Relaxed structures: Rh(111) on Li2CO3(001) (zabuyelite structure)

The metal film is strained to fit the substrate, and the learned potential PET-MAD placed it. DFT then relaxed the substrate's upper half and the film's two nearest planes, with the rest of the film rigid.

The substrate's slab alone (16 C, 32 Li and 48 O atoms), relaxed in r2SCAN+rVV10:
96
Lattice="9.6758 0 0 4.5889 8.5185 0 0 0 28.9975" pbc="T T F"
Li 3.178 2.327 5.521
Li 8.016 2.327 5.521
O 2.502 4.049 5.5
O 7.34 4.049 5.5
Li 5.473 6.586 5.521
Li 10.31 6.586 5.521
O 4.796 8.308 5.5
O 9.634 8.308 5.5
C 0.791 0.899 5.733
C 5.629 0.899 5.733
O 4.988 2.003 5.687
O 9.826 2.003 5.687
C 3.085 5.158 5.733
C 7.923 5.158 5.733
O 7.283 6.263 5.687
O 12.121 6.263 5.687
O 2.057 0.909 6.04
O 6.895 0.909 6.04
O 4.351 5.168 6.04
O 9.19 5.168 6.04
Li 5.601 3.711 6.153
Li 10.439 3.711 6.153
Li 7.896 7.97 6.153
Li 12.734 7.97 6.153
Li 2.318 1.071 8.017
Li 7.156 1.071 8.017
Li 4.613 5.33 8.017
Li 9.451 5.33 8.017
O 5.884 3.892 8.146
O 10.722 3.892 8.146
O 8.179 8.151 8.146
O 13.017 8.151 8.146
O 2.955 2.788 8.451
O 7.793 2.788 8.451
C 2.296 3.88 8.468
C 7.134 3.88 8.468
O 5.249 7.048 8.451
O 10.087 7.048 8.451
C 4.591 8.139 8.468
C 9.429 8.139 8.468
O 0.584 0.723 8.811
O 5.422 0.723 8.811
O 2.879 4.982 8.811
O 7.717 4.982 8.811
Li 4.756 2.534 8.936
Li 9.594 2.534 8.936
Li 7.05 6.793 8.936
Li 11.888 6.793 8.936
Li 0.983 0.893 10.752
Li 5.821 0.893 10.752
Li 3.278 5.152 10.752
Li 8.116 5.152 10.752
O 5.154 2.704 10.878
O 9.992 2.704 10.878
O 7.449 6.963 10.878
O 12.287 6.963 10.878
O 2.785 0.639 11.237
O 7.623 0.639 11.237
C 5.738 3.807 11.22
C 10.575 3.807 11.22
O 5.079 4.898 11.237
O 9.917 4.898 11.237
C 8.032 8.066 11.22
C 12.87 8.066 11.22
O 2.149 3.794 11.544
O 6.987 3.794 11.544
O 4.444 8.053 11.544
O 9.282 8.053 11.544
Li 3.422 2.356 11.673
Li 8.26 2.356 11.673
Li 5.717 6.615 11.673
Li 10.555 6.615 11.673
Li 2.436 3.979 13.531
Li 7.273 3.979 13.531
Li 4.73 8.238 13.531
Li 9.568 8.238 13.531
O 3.689 2.522 13.643
O 8.527 2.522 13.643
O 5.983 6.782 13.643
O 10.821 6.782 13.643
O 5.595 1.427 13.996
O 10.433 1.427 13.996
C 4.954 2.532 13.953
C 9.791 2.532 13.953
O 7.89 5.686 13.996
O 12.728 5.686 13.996
C 7.248 6.791 13.953
C 12.086 6.791 13.953
Li 2.567 1.105 14.166
Li 7.404 1.105 14.166
O 5.537 3.641 14.193
O 10.375 3.641 14.193
Li 4.861 5.364 14.166
Li 9.699 5.364 14.166
O 7.831 7.9 14.193
O 12.669 7.9 14.193

The strained film alone (52 Rh atoms), relaxed in r2SCAN+rVV10:
52
Lattice="9.6758 0 0 4.5889 8.5185 0 0 0 28.9975" pbc="T T F"
Rh 1.972 0.363 16.572
Rh 4.558 1.019 16.572
Rh 7.144 1.674 16.572
Rh 9.73 2.329 16.572
Rh 2.64 2.984 16.572
Rh 5.226 3.64 16.572
Rh 7.812 4.295 16.572
Rh 10.398 4.95 16.572
Rh 3.308 5.605 16.572
Rh 5.893 6.261 16.572
Rh 8.479 6.916 16.572
Rh 11.065 7.571 16.572
Rh 13.651 8.226 16.572
Rh 6.053 0.559 18.714
Rh 8.639 1.215 18.714
Rh 1.549 1.87 18.714
Rh 4.135 2.525 18.714
Rh 6.721 3.18 18.714
Rh 9.307 3.836 18.714
Rh 11.893 4.491 18.714
Rh 4.803 5.146 18.714
Rh 7.389 5.801 18.714
Rh 9.975 6.457 18.714
Rh 12.56 7.112 18.714
Rh 5.47 7.767 18.714
Rh 8.056 8.422 18.714
Rh 7.548 0.102 20.844
Rh 0.458 0.757 20.844
Rh 3.044 1.413 20.844
Rh 5.63 2.068 20.844
Rh 8.216 2.723 20.844
Rh 10.802 3.379 20.844
Rh 3.712 4.034 20.844
Rh 6.297 4.689 20.844
Rh 8.883 5.344 20.844
Rh 11.469 6 20.844
Rh 4.379 6.655 20.844
Rh 6.965 7.31 20.844
Rh 9.551 7.965 20.844
Rh 1.959 0.321 23.031
Rh 4.545 0.976 23.031
Rh 7.131 1.631 23.031
Rh 9.717 2.286 23.031
Rh 2.627 2.942 23.031
Rh 5.213 3.597 23.031
Rh 7.799 4.252 23.031
Rh 10.385 4.908 23.031
Rh 3.295 5.563 23.031
Rh 5.881 6.218 23.031
Rh 8.466 6.873 23.031
Rh 11.052 7.529 23.031
Rh 13.638 8.184 23.031
